Relaxed point defects in ScZrHfCo3Si3 (Pna21)

Each is one defect in a periodic cell, named by the atoms that it adds and removes. Nearby atoms may have rearranged, and its site needn't be the most stable one. Unless it was free, the lattice is the bulk crystal's, which may come from another functional.

One Sc vacancy (Co24Hf8Sc7Si24Zr8, net moment 0.1 μB), relaxed in r2SCAN:
71
Lattice="6.4239 -6.9101 0 0 13.8202 0 0 0 11.8596" pbc="T T T"
Co 4.224 -3.918 0.002
Sc 6.402 -2.069 0.013
Sc 3.134 -1.408 0.015
Co 0.992 0.475 0.002
Si 5.078 0.703 0
Si 1.858 2.736 0
Co 4.154 2.936 0
Sc 3.226 5.533 0.014
Co 0.993 7.426 0
Si 5.093 7.613 0
Si 1.876 9.733 0.004
Si 1.265 -0.807 1.894
Si 4.612 4.176 1.909
Hf 3.273 8.287 1.945
Hf 0.058 9.04 1.934
Si 4.593 -2.736 1.967
Co 5.443 -0.428 1.991
Hf 3.245 1.335 1.952
Hf 0.059 2.072 1.957
Co 2.226 3.886 1.988
Si 1.366 6.209 1.953
Co 5.386 6.473 2.008
Co 2.277 10.788 2.017
Co 4.208 -3.914 3.94
Zr 3.147 -1.351 3.936
Co 0.993 0.439 3.914
Si 5.079 0.742 3.948
Co 4.207 2.998 3.919
Zr 3.17 5.544 3.931
Co 0.989 7.375 3.929
Zr 6.387 -2.097 3.951
Si 1.868 2.71 3.952
Zr 6.364 4.8 3.974
Si 5.076 7.645 3.956
Si 1.866 9.625 3.961
Si 4.554 -2.734 5.93
Si 1.343 -0.707 5.93
Co 5.434 -0.463 5.934
Sc 3.257 1.367 5.942
Sc 0.041 2.071 5.943
Co 2.195 3.916 5.934
Si 4.532 4.151 5.929
Si 1.349 6.209 5.93
Co 5.42 6.438 5.932
Sc 3.256 8.29 5.944
Sc 0.043 8.984 5.943
Co 2.218 10.834 5.932
Co 4.22 -3.886 7.919
Hf 6.378 -2.082 7.896
Hf 3.139 -1.365 7.907
Co 1.003 0.409 7.944
Si 5.074 0.718 7.913
Si 1.861 2.736 7.907
Co 4.216 3.022 7.935
Hf 6.351 4.817 7.875
Hf 3.157 5.533 7.91
Co 1.003 7.351 7.93
Si 5.068 7.617 7.904
Si 1.857 9.654 7.899
Co 5.396 6.444 9.85
Co 2.289 10.817 9.844
Si 4.588 -2.705 9.892
Co 5.458 -0.449 9.867
Zr 3.233 1.314 9.895
Zr 0.047 2.087 9.889
Co 2.232 3.91 9.868
Si 4.584 4.202 9.937
Si 1.361 6.179 9.905
Zr 3.261 8.274 9.903
Zr 0.045 9.073 9.918
Si 1.258 -0.84 9.97

One Hf vacancy (Co24Hf7Sc8Si24Zr8, net moment 0.3 μB), relaxed in r2SCAN:
71
Lattice="6.4239 -6.9101 0 0 13.8202 0 0 0 11.8596" pbc="T T T"
Co 4.217 -3.922 0.008
Sc 6.401 -2.075 0.007
Sc 3.159 -1.373 0.001
Sc 6.363 4.825 0.037
Si 5.083 7.619 0
Si 1.874 9.654 0.002
Si 4.573 -2.734 1.965
Si 1.361 -0.707 1.965
Co 5.434 -0.426 1.99
Hf 3.276 1.357 1.971
Hf 0.06 2.08 1.971
Co 2.192 3.878 1.991
Si 4.547 4.144 1.966
Si 1.365 6.21 1.965
Co 5.421 6.47 1.992
Hf 3.274 8.282 1.968
Hf 0.064 8.991 1.969
Co 2.219 10.799 1.994
Co 4.215 -3.915 3.931
Zr 6.362 4.803 3.926
Co 0.993 7.373 3.942
Zr 6.392 -2.094 3.953
Zr 3.153 -1.349 3.96
Co 0.991 0.438 3.954
Si 5.083 0.74 3.98
Si 1.87 2.709 3.975
Co 4.211 2.995 3.954
Zr 3.169 5.542 3.97
Si 5.078 7.64 3.967
Si 1.871 9.625 3.967
Si 4.587 -2.733 5.932
Co 5.449 -0.468 5.931
Sc 3.224 1.338 5.95
Sc 0.042 2.064 5.943
Co 2.22 3.921 5.934
Co 5.376 6.443 5.916
Co 2.298 10.825 5.901
Si 1.243 -0.823 6.003
Si 4.587 4.172 5.989
Si 1.358 6.209 5.952
Sc 3.259 8.294 5.956
Sc 0.042 9.04 5.98
Co 4.239 -3.885 7.921
Hf 6.388 -2.075 7.901
Hf 3.098 -1.401 7.895
Co 1.006 0.423 7.923
Si 5.062 0.708 7.892
Si 1.83 2.731 7.894
Co 4.124 2.965 7.927
Hf 3.225 5.535 7.896
Co 0.991 7.404 7.926
Si 5.087 7.624 7.891
Si 1.893 9.721 7.889
Si 1.249 -0.834 9.826
Si 4.561 4.186 9.849
Zr 0.048 9.075 9.846
Si 4.59 -2.704 9.893
Co 5.457 -0.442 9.865
Zr 3.231 1.313 9.871
Zr 0.046 2.083 9.874
Co 2.213 3.901 9.867
Si 1.365 6.183 9.874
Co 5.36 6.448 9.88
Zr 3.268 8.274 9.87
Co 2.288 10.811 9.888
Co 0.993 0.449 11.848
Si 5.088 0.722 11.844
Si 1.873 2.729 11.853
Co 4.207 2.982 11.851
Sc 3.173 5.524 11.856
Co 0.998 7.391 11.852

One Zr vacancy (Co24Hf8Sc8Si24Zr7, net moment 0.2 μB), relaxed in r2SCAN:
71
Lattice="6.4239 -6.9101 0 0 13.8202 0 0 0 11.8596" pbc="T T T"
Sc 6.401 -2.075 0.02
Sc 3.156 -1.375 0.027
Co 0.995 0.453 0.02
Si 5.087 0.714 0.014
Si 1.877 2.733 0.01
Co 4.216 2.982 0.018
Sc 3.18 5.521 0.038
Co 0.998 7.385 0.011
Si 5.084 7.622 0.004
Si 1.872 9.652 0
Si 4.59 -2.735 1.966
Si 1.253 -0.802 2.026
Co 5.44 -0.424 1.993
Hf 3.245 1.332 1.975
Hf 0.057 2.073 1.975
Co 2.212 3.874 1.994
Si 4.593 4.16 2.023
Si 1.374 6.21 1.99
Co 5.351 6.48 1.986
Hf 3.275 8.292 1.981
Hf 0.058 9.036 1.998
Co 2.267 10.785 1.969
Co 4.215 -3.906 3.937
Zr 6.397 -2.091 3.946
Zr 3.095 -1.387 3.949
Co 0.987 0.436 3.936
Co 4.128 2.941 3.935
Co 0.978 7.433 3.934
Si 5.067 0.728 3.968
Si 1.837 2.698 3.966
Zr 3.252 5.546 3.95
Si 5.086 7.665 3.968
Si 1.878 9.703 3.967
Si 4.583 -2.732 5.927
Si 1.24 -0.824 5.862
Co 5.449 -0.471 5.933
Sc 3.225 1.335 5.937
Sc 0.042 2.068 5.94
Co 2.223 3.917 5.931
Si 4.59 4.173 5.875
Si 1.361 6.206 5.905
Co 5.379 6.444 5.941
Sc 3.252 8.299 5.924
Sc 0.037 9.039 5.902
Co 2.291 10.828 5.96
Co 4.226 -3.889 7.924
Hf 6.382 -2.082 7.893
Hf 3.142 -1.365 7.888
Co 1.001 0.413 7.902
Si 5.076 0.71 7.879
Si 1.866 2.737 7.884
Co 4.226 3.021 7.904
Hf 6.351 4.82 7.923
Hf 3.161 5.528 7.874
Co 1.006 7.343 7.914
Si 5.07 7.614 7.889
Si 1.86 9.653 7.89
Si 4.565 -2.709 9.894
Si 1.355 -0.732 9.894
Co 5.448 -0.457 9.866
Zr 3.266 1.343 9.877
Zr 0.052 2.095 9.878
Co 2.205 3.903 9.866
Si 4.543 4.172 9.894
Si 1.361 6.178 9.895
Co 5.432 6.447 9.866
Zr 3.264 8.268 9.878
Zr 0.055 9 9.877
Co 2.227 10.823 9.864
Sc 6.365 4.826 11.845
Co 4.217 -3.924 11.857

One Co vacancy (Co23Hf8Sc8Si24Zr8, net moment 2.2 μB), relaxed in r2SCAN:
71
Lattice="6.4239 -6.9101 0 0 13.8202 0 0 0 11.8596" pbc="T T T"
Co 4.212 -3.928 0.001
Sc 6.39 -2.087 0.016
Sc 3.178 -1.378 0.014
Co 0.989 0.477 0.021
Si 1.854 2.745 0.006
Sc 6.395 4.848 0.019
Sc 3.181 5.538 0.006
Co 0.995 7.384 -0.001
Si 5.073 7.628 0.002
Si 1.866 9.654 0.002
Hf 3.297 1.386 1.946
Si 4.573 -2.755 1.969
Si 1.368 -0.673 2.013
Co 5.447 -0.442 1.985
Hf 0.044 2.045 2.027
Co 2.23 3.913 1.956
Si 4.576 4.171 1.962
Si 1.354 6.202 1.962
Co 5.41 6.471 1.962
Hf 3.25 8.272 1.983
Hf 0.05 9.004 1.98
Co 2.217 10.79 1.977
Co 4.198 -3.921 3.935
Si 1.885 2.838 3.942
Co 4.215 2.98 3.931
Zr 6.369 4.908 3.948
Zr 3.155 5.555 3.95
Co 0.973 7.368 3.936
Zr 6.363 -2.108 3.953
Zr 3.159 -1.35 3.955
Si 5.064 0.725 3.961
Si 5.042 7.579 3.962
Si 1.84 9.652 3.965
Si 4.552 -2.755 5.929
Si 1.344 -0.723 5.916
Co 5.438 -0.472 5.942
Sc 0.033 2.034 5.872
Si 4.553 4.16 5.93
Si 1.338 6.2 5.934
Sc 3.238 8.278 5.924
Sc 0.03 8.992 5.931
Sc 3.281 1.386 5.961
Co 2.212 3.926 5.954
Co 5.396 6.415 5.969
Co 2.212 10.816 5.952
Co 4.201 -3.893 7.922
Hf 6.369 -2.096 7.892
Hf 3.163 -1.372 7.898
Co 0.98 0.446 7.9
Si 5.07 0.704 7.904
Si 1.838 2.736 7.889
Co 4.201 3.014 7.925
Hf 6.367 4.829 7.899
Hf 3.162 5.541 7.895
Co 0.991 7.343 7.924
Si 5.055 7.629 7.892
Si 1.847 9.645 7.897
Si 4.566 -2.723 9.893
Si 1.35 -0.723 9.888
Co 5.448 -0.469 9.867
Zr 3.253 1.355 9.882
Zr 0.04 2.093 9.881
Co 2.221 3.906 9.864
Si 4.563 4.191 9.893
Si 1.352 6.17 9.891
Co 5.432 6.451 9.864
Zr 3.251 8.268 9.882
Zr 0.037 9.011 9.883
Co 2.226 10.829 9.864
Si 5.087 0.703 11.857
Co 4.206 2.985 11.858

One Si vacancy (Co24Hf8Sc8Si23Zr8, net moment 0.9 μB), relaxed in r2SCAN:
71
Lattice="6.4239 -6.9101 0 0 13.8202 0 0 0 11.8596" pbc="T T T"
Co 4.2 -3.928 0.004
Sc 6.376 -2.076 0.006
Sc 3.179 -1.365 0.004
Co 0.995 0.473 0.006
Co 4.202 2.981 0.003
Sc 6.397 4.826 0.004
Sc 3.167 5.536 0.022
Co 0.987 7.382 0.009
Si 5.085 7.621 0.002
Si 4.556 -2.747 1.97
Si 1.36 -0.711 1.971
Co 5.41 -0.424 1.99
Hf 3.267 1.374 1.97
Hf 0.057 2.089 1.968
Co 2.212 3.882 1.994
Si 4.572 4.163 1.968
Si 1.345 6.201 1.967
Co 5.425 6.474 1.993
Hf 3.258 8.281 1.967
Hf 0.055 8.994 1.968
Co 2.196 10.788 1.993
Co 4.185 -3.923 3.937
Co 0.979 0.465 3.937
Co 4.19 2.991 3.942
Zr 3.159 5.557 3.944
Co 0.977 7.371 3.93
Zr 6.374 -2.105 3.961
Zr 3.179 -1.345 3.966
Si 5.073 0.758 3.978
Si 1.868 2.705 3.979
Zr 6.389 4.806 3.962
Si 5.072 7.648 3.963
Si 1.84 9.614 3.985
Si 4.538 -2.766 5.937
Si 1.362 -0.697 5.933
Co 5.403 -0.524 5.875
Sc 0.04 2.083 5.948
Co 2.212 3.939 5.914
Si 4.562 4.174 5.922
Si 1.316 6.214 5.926
Co 5.451 6.445 5.923
Co 2.206 10.83 5.934
Sc 3.303 1.393 6.029
Sc 3.25 8.277 5.951
Sc 0.004 8.904 6.038
Co 4.211 -3.902 7.924
Hf 6.349 -2.037 7.893
Hf 3.178 -1.361 7.893
Co 1.031 0.446 7.924
Si 1.847 2.774 7.893
Co 4.127 3.193 7.928
Hf 6.368 4.805 7.894
Hf 3.137 5.575 7.897
Co 1.126 7.339 7.926
Si 5.085 7.616 7.896
Si 1.863 9.664 7.891
Zr 3.316 1.375 9.793
Zr 0.033 8.932 9.797
Si 4.549 -2.731 9.885
Si 1.37 -0.726 9.89
Co 5.39 -0.453 9.869
Zr 0.052 2.111 9.876
Co 2.215 3.929 9.886
Si 4.57 4.201 9.907
Si 1.322 6.184 9.901
Co 5.461 6.456 9.875
Zr 3.263 8.254 9.874
Co 2.215 10.816 9.861
Si 5.079 0.727 11.848
Si 1.877 2.73 11.849
Si 1.853 9.643 11.84
